Relaxed structures from a DFT study of an adlayer of EtCp on Ni(111)

They can include metastable forms and reference structures, such as a clean host or a free molecule. Learned potentials proposed many of the starting structures, and made any amorphous part.

A slab (C28H36Ni100, net moment 58.4 μB), relaxed in rev-vdW-DF2 with the first 50 atoms held:
164
Lattice="12.3637 0 0 -6.1818 10.7072 0 0 0 25" pbc="T T F"
Ni 0 0 6
Ni 2.473 0 6
Ni 4.946 0 6
Ni 7.418 0 6
Ni 9.891 0 6
Ni -1.236 2.141 6
Ni 1.236 2.141 6
Ni 3.709 2.141 6
Ni 6.182 2.141 6
Ni 8.655 2.141 6
Ni -2.473 4.283 6
Ni 0 4.283 6
Ni 2.473 4.283 6
Ni 4.946 4.283 6
Ni 7.418 4.283 6
Ni -3.709 6.424 6
Ni -1.236 6.424 6
Ni 1.236 6.424 6
Ni 3.709 6.424 6
Ni 6.182 6.424 6
Ni -4.946 8.566 6
Ni -2.473 8.566 6
Ni 0 8.566 6
Ni 2.473 8.566 6
Ni 4.946 8.566 6
Ni 0 1.428 8.019
Ni 2.473 1.428 8.019
Ni 4.946 1.428 8.019
Ni 7.418 1.428 8.019
Ni 9.891 1.428 8.019
Ni -1.236 3.569 8.019
Ni 1.236 3.569 8.019
Ni 3.709 3.569 8.019
Ni 6.182 3.569 8.019
Ni 8.655 3.569 8.019
Ni -2.473 5.71 8.019
Ni 0 5.71 8.019
Ni 2.473 5.71 8.019
Ni 4.946 5.71 8.019
Ni 7.418 5.71 8.019
Ni -3.709 7.852 8.019
Ni -1.236 7.852 8.019
Ni 1.236 7.852 8.019
Ni 3.709 7.852 8.019
Ni 6.182 7.852 8.019
Ni -4.946 9.993 8.019
Ni -2.473 9.993 8.019
Ni 0 9.993 8.019
Ni 2.473 9.993 8.019
Ni 4.946 9.993 8.019
Ni 1.242 0.707 10.026
Ni 3.693 0.711 10.006
Ni 6.189 0.703 10.011
Ni 8.665 0.7 10.049
Ni 7.441 2.841 10.012
Ni -0.003 2.867 10.015
Ni 2.477 2.883 10.011
Ni 4.952 2.865 10.005
Ni 3.717 5.016 10.047
Ni 6.178 4.988 10.031
Ni 8.68 4.992 10.033
Ni -0.014 7.13 10.028
Ni 4.937 7.129 10.042
Ni 7.399 7.12 10.044
Ni -3.734 9.274 10.046
Ni -1.267 9.271 10.012
Ni 1.234 9.295 10.036
Ni 3.7 9.288 10.042
Ni 6.183 9.279 10.037
Ni 11.144 0.71 10.055
Ni 9.889 2.86 10.063
Ni -1.231 4.998 10.057
Ni 1.245 4.994 10.066
Ni -2.472 7.148 10.064
Ni 2.455 7.154 10.065
Ni 4.933 0.027 11.959
Ni -1.193 2.145 11.997
Ni 3.729 2.132 11.957
Ni 6.172 2.133 11.958
Ni 1.274 2.152 11.959
Ni 7.444 4.248 11.976
Ni 8.629 6.391 11.989
Ni 1.176 6.458 12.033
Ni -0.045 8.601 11.96
Ni 4.933 8.567 11.972
Ni 0.083 0.009 12.122
Ni 7.339 0.019 12.139
Ni 9.972 0.012 12.109
Ni 2.508 0.068 12.114
Ni 8.642 2.115 12.067
Ni 0.05 4.236 12.104
Ni 4.991 4.207 12.104
Ni 2.55 4.267 12.104
Ni 6.143 6.331 12.126
Ni -1.268 6.491 12.135
Ni 3.644 6.501 12.104
Ni 7.358 8.477 12.088
Ni -2.516 8.643 12.117
Ni 2.416 8.63 12.125
Ni 9.875 4.29 12.18
C 9.503 0.758 13.964
C 8.042 0.899 13.954
C -0.913 3.884 13.989
C 3.605 4.458 13.954
C 0.262 4.722 14.007
C 5.546 5.832 14.013
C 3.184 5.859 13.984
C -0.186 6.119 13.979
C 4.358 6.684 14.01
C -4.237 8.317 13.979
C 6.827 8.927 14.001
C 2.37 9.296 14.035
C -3.227 9.374 13.97
C 3.623 10.055 14.017
C -5.386 10.379 14.003
C 5.067 4.438 14.063
C -2.116 4.721 14.103
C -1.631 6.115 14.053
C 1.277 10.278 14.085
C -3.942 10.662 14.066
H -4.054 7.301 14.33
H 10.157 1.516 14.389
H 7.54 1.763 14.383
H -0.875 2.861 14.372
H 3.038 3.661 14.441
H 2.232 6.189 14.388
H 0.397 6.946 14.392
H 4.334 7.692 14.408
H 5.959 8.411 14.391
H 4.547 9.681 14.447
H 1.195 4.397 14.457
H -2.173 6.921 14.547
H -2.266 9.249 14.472
H 0.103 0.322 14.555
H 6.445 6.114 14.574
H 2.282 8.371 14.619
H 5.447 0.03 14.665
H 3.728 1.386 14.683
H 5.424 2.409 14.66
H 6.831 3.47 14.741
H -0.324 9.017 14.732
H 2.055 1.946 14.786
C 5.753 3.424 14.938
H 8.289 4.995 14.932
C 0.065 10.03 14.941
C 2.71 1.073 14.961
H 8.859 3.326 14.959
C 9.177 4.367 15.11
C 2.66 0.68 16.446
C 5.492 3.677 16.43
C 0.396 10.162 16.435
C 9.658 4.547 16.559
H -2.866 10.527 16.648
H 1.638 0.398 16.744
H 6.93 0.471 16.669
H 4.416 3.632 16.659
H 5.857 4.672 16.73
H 1.188 9.456 16.729
H -1.835 3.907 16.768
H -2.411 5.589 16.755
H 2.985 1.513 17.086
H 6.003 2.925 17.052
H -0.49 9.957 17.056
H 8.86 4.28 17.27

A slab (C28H36Ni100, net moment 58.9 μB), relaxed in rev-vdW-DF2 with the first 50 atoms held:
164
Lattice="12.3637 0 0 -6.1818 10.7072 0 0 0 25" pbc="T T F"
Ni 0 0 6
Ni 2.473 0 6
Ni 4.946 0 6
Ni 7.418 0 6
Ni 9.891 0 6
Ni -1.236 2.141 6
Ni 1.236 2.141 6
Ni 3.709 2.141 6
Ni 6.182 2.141 6
Ni 8.655 2.141 6
Ni -2.473 4.283 6
Ni 0 4.283 6
Ni 2.473 4.283 6
Ni 4.946 4.283 6
Ni 7.418 4.283 6
Ni -3.709 6.424 6
Ni -1.236 6.424 6
Ni 1.236 6.424 6
Ni 3.709 6.424 6
Ni 6.182 6.424 6
Ni -4.946 8.566 6
Ni -2.473 8.566 6
Ni 0 8.566 6
Ni 2.473 8.566 6
Ni 4.946 8.566 6
Ni 0 1.428 8.019
Ni 2.473 1.428 8.019
Ni 4.946 1.428 8.019
Ni 7.418 1.428 8.019
Ni 9.891 1.428 8.019
Ni -1.236 3.569 8.019
Ni 1.236 3.569 8.019
Ni 3.709 3.569 8.019
Ni 6.182 3.569 8.019
Ni 8.655 3.569 8.019
Ni -2.473 5.71 8.019
Ni 0 5.71 8.019
Ni 2.473 5.71 8.019
Ni 4.946 5.71 8.019
Ni 7.418 5.71 8.019
Ni -3.709 7.852 8.019
Ni -1.236 7.852 8.019
Ni 1.236 7.852 8.019
Ni 3.709 7.852 8.019
Ni 6.182 7.852 8.019
Ni -4.946 9.993 8.019
Ni -2.473 9.993 8.019
Ni 0 9.993 8.019
Ni 2.473 9.993 8.019
Ni 4.946 9.993 8.019
Ni 1.215 0.716 10.048
Ni 3.695 0.732 10.042
Ni 6.177 0.722 9.994
Ni 8.669 0.714 10.002
Ni 4.927 2.849 10.04
Ni -0.013 2.853 10.044
Ni 7.427 2.867 10.033
Ni 9.882 2.859 10.042
Ni 1.242 4.992 10.035
Ni 3.697 4.978 10.035
Ni 8.658 4.992 10.039
Ni -2.463 7.147 10.037
Ni -0.014 7.149 10.046
Ni 2.471 7.13 9.997
Ni 4.954 7.145 10.033
Ni 7.42 7.147 10.025
Ni -3.703 9.282 10.039
Ni -1.228 9.271 10.04
Ni 1.225 9.267 10.013
Ni 3.733 9.271 10.033
Ni 6.18 9.281 10.045
Ni 11.145 0.726 10.061
Ni 2.464 2.857 10.053
Ni -1.237 5.007 10.052
Ni 6.194 4.989 10.07
Ni 1.237 10.684 11.935
Ni 2.476 0.01 11.988
Ni 4.961 0.012 11.974
Ni 6.177 2.137 11.983
Ni 0.011 4.3 11.993
Ni 4.954 4.283 12.016
Ni 3.692 6.415 11.968
Ni 6.167 6.409 12.033
Ni 8.644 6.42 11.975
Ni 1.243 6.455 11.991
Ni 2.468 8.559 11.965
Ni 3.689 10.68 11.977
Ni 1.205 2.131 12.077
Ni 8.593 2.058 12.074
Ni 11.072 2.185 12.119
Ni -2.459 4.313 12.095
Ni -1.231 6.432 12.124
Ni -4.925 8.547 12.054
Ni -2.458 8.593 12.096
Ni 6.145 10.696 12.147
Ni 3.74 2.132 12.178
Ni 2.466 4.337 12.169
Ni 7.451 4.285 12.175
Ni 4.879 8.514 12.179
Ni 0.054 8.621 12.189
C 9.145 1.779 13.984
C 1.604 2.165 14.007
C 7.889 2.495 13.976
C 10.236 2.751 13.974
C 1.562 3.621 13.986
C 9.612 4.077 14.035
C -0.687 6.712 14.033
C -2.036 7.244 13.966
C 5.755 7.894 14.021
C 7.127 8.384 13.981
C -1.97 8.699 14.028
C -5.306 9.836 13.955
C 3.025 1.784 14.056
C 3.818 2.988 14.076
C 8.139 3.937 14.074
C 2.908 4.147 14.114
C 0.22 7.857 14.098
C 4.849 9.016 14.14
C -0.553 9.072 14.134
C 5.663 10.239 14.054
H 9.259 0.75 14.321
H 6.948 2.05 14.308
H -2.911 6.686 14.295
H -4.486 10.445 14.325
H 0.692 4.171 14.355
H 5.514 6.902 14.405
H 5.515 0.478 14.51
H 3.377 0.839 14.474
H 0.842 1.6 14.546
H -1.177 2.57 14.492
H 4.824 3.035 14.498
H -0.438 5.757 14.499
H 1.231 7.791 14.496
H -4.431 7.854 14.486
H -2.735 9.287 14.542
H 11.529 0.448 14.556
H -2.269 4.87 14.606
H 2.803 9.586 14.554
H 4.139 5.796 14.708
H 0.95 10.504 14.66
H 6.252 4.672 14.812
H 2.401 6.087 14.811
H 7.57 5.829 14.934
H 3.203 7.913 14.891
C -0.111 10.306 14.879
C 3.184 5.334 14.993
C 3.591 8.937 14.968
C 7.324 4.763 15.054
C 3.844 9.281 16.443
C -0.313 10.157 16.394
C 7.568 4.338 16.51
C 3.213 4.961 16.483
H -1.375 10.002 16.641
H 4.176 10.324 16.562
H 7.282 3.286 16.669
H 4.013 4.234 16.695
H 8.63 4.44 16.78
H 2.258 4.511 16.796
H 0.251 9.295 16.782
H 6.212 0.352 16.924
H 4.623 8.63 16.869
H 2.925 9.152 17.036
H 3.392 5.852 17.104
H 6.979 4.959 17.203

A slab (C28H36Ni100, net moment 58.3 μB), relaxed in rev-vdW-DF2 with the first 50 atoms held:
164
Lattice="12.3637 0 0 -6.1818 10.7072 0 0 0 25" pbc="T T F"
Ni 0 0 6
Ni 2.473 0 6
Ni 4.946 0 6
Ni 7.418 0 6
Ni 9.891 0 6
Ni -1.236 2.141 6
Ni 1.236 2.141 6
Ni 3.709 2.141 6
Ni 6.182 2.141 6
Ni 8.655 2.141 6
Ni -2.473 4.283 6
Ni 0 4.283 6
Ni 2.473 4.283 6
Ni 4.946 4.283 6
Ni 7.418 4.283 6
Ni -3.709 6.424 6
Ni -1.236 6.424 6
Ni 1.236 6.424 6
Ni 3.709 6.424 6
Ni 6.182 6.424 6
Ni -4.946 8.566 6
Ni -2.473 8.566 6
Ni 0 8.566 6
Ni 2.473 8.566 6
Ni 4.946 8.566 6
Ni 0 1.428 8.019
Ni 2.473 1.428 8.019
Ni 4.946 1.428 8.019
Ni 7.418 1.428 8.019
Ni 9.891 1.428 8.019
Ni -1.236 3.569 8.019
Ni 1.236 3.569 8.019
Ni 3.709 3.569 8.019
Ni 6.182 3.569 8.019
Ni 8.655 3.569 8.019
Ni -2.473 5.71 8.019
Ni 0 5.71 8.019
Ni 2.473 5.71 8.019
Ni 4.946 5.71 8.019
Ni 7.418 5.71 8.019
Ni -3.709 7.852 8.019
Ni -1.236 7.852 8.019
Ni 1.236 7.852 8.019
Ni 3.709 7.852 8.019
Ni 6.182 7.852 8.019
Ni -4.946 9.993 8.019
Ni -2.473 9.993 8.019
Ni 0 9.993 8.019
Ni 2.473 9.993 8.019
Ni 4.946 9.993 8.019
Ni 3.726 0.696 10.031
Ni 4.971 2.842 10.011
Ni 0.001 2.864 10.047
Ni 2.474 2.86 10.032
Ni 7.44 2.855 10.045
Ni 9.88 2.856 10.046
Ni 1.223 4.979 10.048
Ni 3.702 4.983 10.009
Ni 6.194 4.996 10.006
Ni 8.642 4.994 10.036
Ni 2.451 7.12 10.012
Ni 4.937 7.147 9.993
Ni -2.471 7.159 10.031
Ni 7.413 7.169 10.009
Ni 1.224 9.274 10.015
Ni 3.712 9.284 10.03
Ni 6.176 9.306 10.035
Ni 1.238 0.737 10.058
Ni 6.184 0.713 10.054
Ni 8.674 0.698 10.072
Ni 11.124 0.708 10.051
Ni -1.259 4.998 10.057
Ni 0.008 7.131 10.061
Ni -3.712 9.277 10.063
Ni -1.236 9.276 10.053
Ni 6.152 6.429 11.949
Ni 2.488 0.042 11.995
Ni 3.752 2.143 11.973
Ni 11.113 2.144 11.979
Ni 4.949 4.294 11.961
Ni -1.289 6.441 12.006
Ni 3.722 6.408 11.961
Ni 8.612 6.453 11.961
Ni 2.474 8.524 11.964
Ni 1.26 10.659 11.999
Ni 0.041 0.098 12.113
Ni 8.682 2.063 12.122
Ni 1.296 2.232 12.14
Ni 6.213 2.161 12.05
Ni -0.102 4.297 12.106
Ni 2.566 4.28 12.109
Ni 9.804 4.295 12.132
Ni 7.362 4.362 12.121
Ni 1.287 6.366 12.118
Ni 0.044 8.537 12.098
Ni 4.911 8.489 12.052
Ni 7.344 8.574 12.106
Ni 4.942 0.027 12.15
Ni -2.534 8.56 12.16
Ni 3.755 10.601 12.206
C 7.673 2.206 13.935
C 6.892 3.448 13.934
C 11.593 0.203 14.032
C 9.072 2.576 14.021
C 1.461 3.126 14.009
C 0.095 3.645 14.018
C 9.177 4.038 14.044
C 0.141 5.083 13.991
C 1.542 5.505 13.975
C -1.763 7.975 14.027
C -0.325 8.261 14.011
C 5.124 8.588 13.995
C 6.567 8.858 13.969
C -0.171 9.701 13.954
C -5.644 10.309 14.007
C 2.366 4.291 14.071
C 7.807 4.563 14.078
C -2.463 9.235 14.065
C 4.383 9.862 14.075
C -1.487 10.337 14.084
H 5.885 3.505 14.34
H 0.737 10.175 14.323
H 1.43 0.108 14.377
H 11.443 1.196 14.447
H 7.283 1.296 14.385
H -0.754 3.087 14.404
H -0.668 5.711 14.358
H -2.186 7.057 14.438
H 9.808 1.934 14.496
H 1.897 6.406 14.491
H 0.408 7.623 14.498
H 4.724 7.691 14.482
H 7.26 8.198 14.492
H -3.435 9.343 14.538
H 1.719 2.213 14.559
H -2.409 4.534 14.637
H 6.46 6.144 14.602
H 4.231 5.137 14.708
H 8.175 6.565 14.728
H 5.198 1.577 14.84
H 4.133 3.372 14.827
H 2.568 9.037 14.841
H 8.803 0.095 14.927
H 3.479 1.207 14.868
C 7.446 5.76 14.913
C 4.477 0.775 15.045
C 3.566 4.298 14.983
C 3.227 9.896 15.057
C 7.425 5.418 16.41
C 4.602 0.334 16.512
C 3.167 4.402 16.463
C 3.714 9.828 16.514
H 6.683 4.633 16.623
H 8.407 5.051 16.748
H 2.618 5.334 16.665
H 4.307 8.918 16.692
H -0.576 10.639 16.718
H 2.519 3.561 16.756
H -2.312 10.257 16.756
H 4.347 10.694 16.759
H 7.168 6.305 17.01
H 4.058 4.387 17.111
H 4.43 1.184 17.19
H 2.861 9.822 17.21

A slab (C28H36Ni100, net moment 58.9 μB), relaxed in rev-vdW-DF2 with the first 50 atoms held:
164
Lattice="12.3637 0 0 -6.1818 10.7072 0 0 0 25" pbc="T T F"
Ni 0 0 6
Ni 2.473 0 6
Ni 4.946 0 6
Ni 7.418 0 6
Ni 9.891 0 6
Ni -1.236 2.141 6
Ni 1.236 2.141 6
Ni 3.709 2.141 6
Ni 6.182 2.141 6
Ni 8.655 2.141 6
Ni -2.473 4.283 6
Ni 0 4.283 6
Ni 2.473 4.283 6
Ni 4.946 4.283 6
Ni 7.418 4.283 6
Ni -3.709 6.424 6
Ni -1.236 6.424 6
Ni 1.236 6.424 6
Ni 3.709 6.424 6
Ni 6.182 6.424 6
Ni -4.946 8.566 6
Ni -2.473 8.566 6
Ni 0 8.566 6
Ni 2.473 8.566 6
Ni 4.946 8.566 6
Ni 0 1.428 8.019
Ni 2.473 1.428 8.019
Ni 4.946 1.428 8.019
Ni 7.418 1.428 8.019
Ni 9.891 1.428 8.019
Ni -1.236 3.569 8.019
Ni 1.236 3.569 8.019
Ni 3.709 3.569 8.019
Ni 6.182 3.569 8.019
Ni 8.655 3.569 8.019
Ni -2.473 5.71 8.019
Ni 0 5.71 8.019
Ni 2.473 5.71 8.019
Ni 4.946 5.71 8.019
Ni 7.418 5.71 8.019
Ni -3.709 7.852 8.019
Ni -1.236 7.852 8.019
Ni 1.236 7.852 8.019
Ni 3.709 7.852 8.019
Ni 6.182 7.852 8.019
Ni -4.946 9.993 8.019
Ni -2.473 9.993 8.019
Ni 0 9.993 8.019
Ni 2.473 9.993 8.019
Ni 4.946 9.993 8.019
Ni 1.216 0.716 10.048
Ni 3.695 0.732 10.042
Ni 6.177 0.722 9.993
Ni 8.669 0.714 10.002
Ni 4.927 2.849 10.04
Ni -0.013 2.852 10.044
Ni 7.427 2.867 10.033
Ni 9.882 2.858 10.042
Ni 1.243 4.992 10.036
Ni 3.697 4.978 10.036
Ni 8.658 4.992 10.039
Ni -2.462 7.146 10.038
Ni -0.013 7.149 10.046
Ni 2.47 7.129 9.997
Ni 4.954 7.144 10.033
Ni 7.42 7.146 10.026
Ni -3.702 9.282 10.039
Ni -1.227 9.271 10.04
Ni 1.225 9.267 10.012
Ni 3.733 9.271 10.032
Ni 6.181 9.28 10.044
Ni 11.145 0.726 10.061
Ni 2.464 2.857 10.053
Ni -1.237 5.006 10.052
Ni 6.194 4.99 10.072
Ni 1.236 10.684 11.935
Ni 2.477 0.01 11.989
Ni 4.962 0.012 11.972
Ni 6.178 2.137 11.983
Ni 0.011 4.298 11.993
Ni 4.955 4.284 12.017
Ni 3.691 6.414 11.968
Ni 6.166 6.411 12.037
Ni 8.645 6.419 11.975
Ni 1.243 6.454 11.992
Ni 2.469 8.559 11.965
Ni 3.689 10.679 11.977
Ni 1.205 2.13 12.078
Ni 8.593 2.058 12.073
Ni 11.073 2.183 12.119
Ni -2.459 4.311 12.094
Ni -1.231 6.431 12.125
Ni -4.921 8.548 12.053
Ni -2.455 8.594 12.097
Ni 6.144 10.694 12.148
Ni 3.741 2.131 12.177
Ni 2.467 4.335 12.172
Ni 7.452 4.285 12.177
Ni 4.879 8.515 12.173
Ni 0.055 8.62 12.187
C 9.149 1.772 13.983
C 1.607 2.156 14.006
C 7.894 2.489 13.976
C 10.242 2.742 13.973
C 1.565 3.611 13.986
C 9.62 4.069 14.033
C -0.676 6.703 14.033
C -2.024 7.234 13.969
C 5.767 7.876 14.01
C 7.138 8.371 13.979
C -1.96 8.689 14.029
C -5.297 9.823 13.956
C 3.029 1.775 14.055
C 3.821 2.979 14.076
C 8.146 3.931 14.074
C 2.91 4.138 14.116
C 0.231 7.849 14.094
C 4.858 8.998 14.134
C -0.543 9.063 14.133
C 5.671 10.222 14.053
H 9.262 0.742 14.32
H 6.952 2.046 14.309
H -2.898 6.676 14.3
H -4.479 10.433 14.326
H 0.695 4.161 14.357
H 5.528 6.884 14.394
H 5.523 0.468 14.513
H 3.381 0.83 14.471
H 0.845 1.59 14.545
H -1.173 2.559 14.494
H 4.827 3.027 14.497
H -0.425 5.748 14.496
H -4.419 7.84 14.48
H 1.243 7.784 14.489
H -2.724 9.277 14.546
H 11.534 0.429 14.56
H -2.259 4.861 14.605
H 2.827 9.588 14.585
H 4.141 5.784 14.726
H 0.961 10.496 14.651
H 6.262 4.666 14.819
H 2.402 6.074 14.826
H 7.58 5.823 14.937
H 3.201 7.898 14.862
C -0.099 10.296 14.877
C 3.184 5.32 15.004
C 3.607 8.911 14.969
C 7.335 4.757 15.057
C -0.289 10.144 16.393
C 7.585 4.331 16.512
C 3.209 4.935 16.491
C 3.879 9.204 16.452
H -1.348 9.983 16.648
H 4.237 10.234 16.6
H 7.302 3.279 16.671
H 4.008 4.206 16.7
H 8.648 4.435 16.778
H 2.253 4.482 16.797
H 4.646 8.521 16.85
H 0.282 9.284 16.776
H 6.236 0.34 16.922
H 2.962 9.076 17.049
H 3.385 5.821 17.12
H 6.996 4.95 17.207

A slab (C35H45Ni100, net moment 61.7 μB), relaxed in rev-vdW-DF2 with the first 50 atoms held:
180
Lattice="12.3637 0 0 -6.1818 10.7072 0 0 0 25" pbc="T T F"
Ni 0 0 6
Ni 2.473 0 6
Ni 4.946 0 6
Ni 7.418 0 6
Ni 9.891 0 6
Ni -1.236 2.141 6
Ni 1.236 2.141 6
Ni 3.709 2.141 6
Ni 6.182 2.141 6
Ni 8.655 2.141 6
Ni -2.473 4.283 6
Ni 0 4.283 6
Ni 2.473 4.283 6
Ni 4.946 4.283 6
Ni 7.418 4.283 6
Ni -3.709 6.424 6
Ni -1.236 6.424 6
Ni 1.236 6.424 6
Ni 3.709 6.424 6
Ni 6.182 6.424 6
Ni -4.946 8.566 6
Ni -2.473 8.566 6
Ni 0 8.566 6
Ni 2.473 8.566 6
Ni 4.946 8.566 6
Ni 0 1.428 8.019
Ni 2.473 1.428 8.019
Ni 4.946 1.428 8.019
Ni 7.418 1.428 8.019
Ni 9.891 1.428 8.019
Ni -1.236 3.569 8.019
Ni 1.236 3.569 8.019
Ni 3.709 3.569 8.019
Ni 6.182 3.569 8.019
Ni 8.655 3.569 8.019
Ni -2.473 5.71 8.019
Ni 0 5.71 8.019
Ni 2.473 5.71 8.019
Ni 4.946 5.71 8.019
Ni 7.418 5.71 8.019
Ni -3.709 7.852 8.019
Ni -1.236 7.852 8.019
Ni 1.236 7.852 8.019
Ni 3.709 7.852 8.019
Ni 6.182 7.852 8.019
Ni -4.946 9.993 8.019
Ni -2.473 9.993 8.019
Ni 0 9.993 8.019
Ni 2.473 9.993 8.019
Ni 4.946 9.993 8.019
Ni 1.214 0.703 10.031
Ni 3.708 0.741 10.031
Ni 6.188 0.708 10.021
Ni 11.135 0.712 10.021
Ni 2.479 2.849 10.021
Ni 9.868 2.845 10.031
Ni -0.001 2.882 10.031
Ni 7.426 2.853 10.021
Ni -1.23 4.991 10.021
Ni 3.717 4.995 10.022
Ni 6.159 4.986 10.031
Ni 8.653 5.023 10.031
Ni 0.008 7.136 10.022
Ni 2.45 7.128 10.031
Ni 7.425 7.132 10.021
Ni 4.944 7.165 10.031
Ni -3.701 9.277 10.021
Ni -1.259 9.269 10.031
Ni 1.235 9.306 10.031
Ni 3.716 9.274 10.021
Ni 8.649 0.719 10.079
Ni 4.939 2.86 10.079
Ni 1.231 5.002 10.079
Ni -2.478 7.143 10.079
Ni 6.176 9.284 10.079
Ni 2.479 0.019 11.967
Ni 1.226 2.128 11.967
Ni 6.208 2.127 11.989
Ni -1.231 2.162 11.967
Ni 2.499 4.269 11.99
Ni 7.424 4.303 11.967
Ni 9.88 4.269 11.967
Ni -1.21 6.409 11.99
Ni 3.715 6.444 11.968
Ni 6.171 6.41 11.967
Ni -4.919 8.552 11.989
Ni 0.006 8.585 11.967
Ni 2.462 8.552 11.968
Ni -1.247 10.693 11.968
Ni 3.735 10.693 11.989
Ni 0.041 0.02 12.179
Ni 3.725 2.101 12.177
Ni 8.696 2.162 12.179
Ni 0.016 4.244 12.178
Ni 4.986 4.302 12.18
Ni 1.278 6.444 12.18
Ni 8.67 6.385 12.176
Ni 4.962 8.527 12.177
Ni -2.431 8.585 12.179
Ni 1.253 10.668 12.177
C 7.155 1.571 13.72
H 6.159 2.119 13.747
C 3.445 3.707 13.721
H 2.449 4.255 13.749
C -0.264 5.849 13.722
H -1.26 6.398 13.749
C -3.972 7.992 13.72
H 7.396 8.541 13.748
C 4.685 10.139 13.72
H 3.688 10.688 13.748
C 12.009 0.147 14.29
C 7.176 0.227 14.298
C 8.298 2.287 14.289
C 3.465 2.362 14.297
C 4.587 4.421 14.292
C -0.242 4.506 14.3
C 0.879 6.566 14.29
C 8.41 6.648 14.297
C -2.829 8.706 14.291
C 4.705 8.795 14.296
H -0.308 1.237 14.355
H 2.582 1.722 14.358
H 8.343 3.377 14.354
H -1.124 3.863 14.36
H 4.633 5.511 14.358
H 7.527 6.008 14.356
H 0.924 7.656 14.355
H 3.823 8.154 14.357
H -2.782 9.796 14.356
H 0.112 10.293 14.358
C 8.225 0.193 15.274
C 8.896 1.418 15.251
C 4.512 2.326 15.275
C 5.184 3.551 15.254
C 0.806 4.473 15.277
C 1.477 5.697 15.252
C -2.907 6.612 15.276
C -2.234 7.836 15.253
C 5.753 8.759 15.274
C 6.424 9.984 15.252
H 4.741 0.242 15.696
H 1.037 2.389 15.701
H 9.691 4.528 15.695
H 5.988 6.676 15.692
H 2.28 8.816 15.692
H 9.752 1.666 15.882
H 6.039 3.799 15.886
H 2.333 5.947 15.883
H -1.378 8.083 15.886
H -5.084 10.232 15.884
C 4.766 1.204 16.234
C 1.062 3.352 16.237
C -2.655 5.489 16.235
C 6.006 7.636 16.232
C 2.299 9.777 16.232
H 5.782 1.304 16.645
H 2.079 3.454 16.646
H 7.019 7.74 16.65
H 3.314 9.882 16.646
H -1.642 5.593 16.654
H 2.727 0.992 17.007
H -0.974 3.14 17.015
H 7.665 5.269 16.992
H 3.964 7.415 16.992
H 0.26 9.554 17
C 3.75 1.14 17.385
C 0.049 3.289 17.391
C 8.685 5.419 17.378
C 4.984 7.564 17.377
C 1.282 9.705 17.381
H 3.76 2.07 17.973
H 0.06 4.22 17.978
H 8.687 6.347 17.969
H 5.217 6.724 18.049
H 4.987 8.491 17.97
H 1.287 10.632 17.973
H 3.985 0.302 18.06
H 0.286 2.452 18.066
H 8.916 4.581 18.052
H 1.518 8.865 18.052
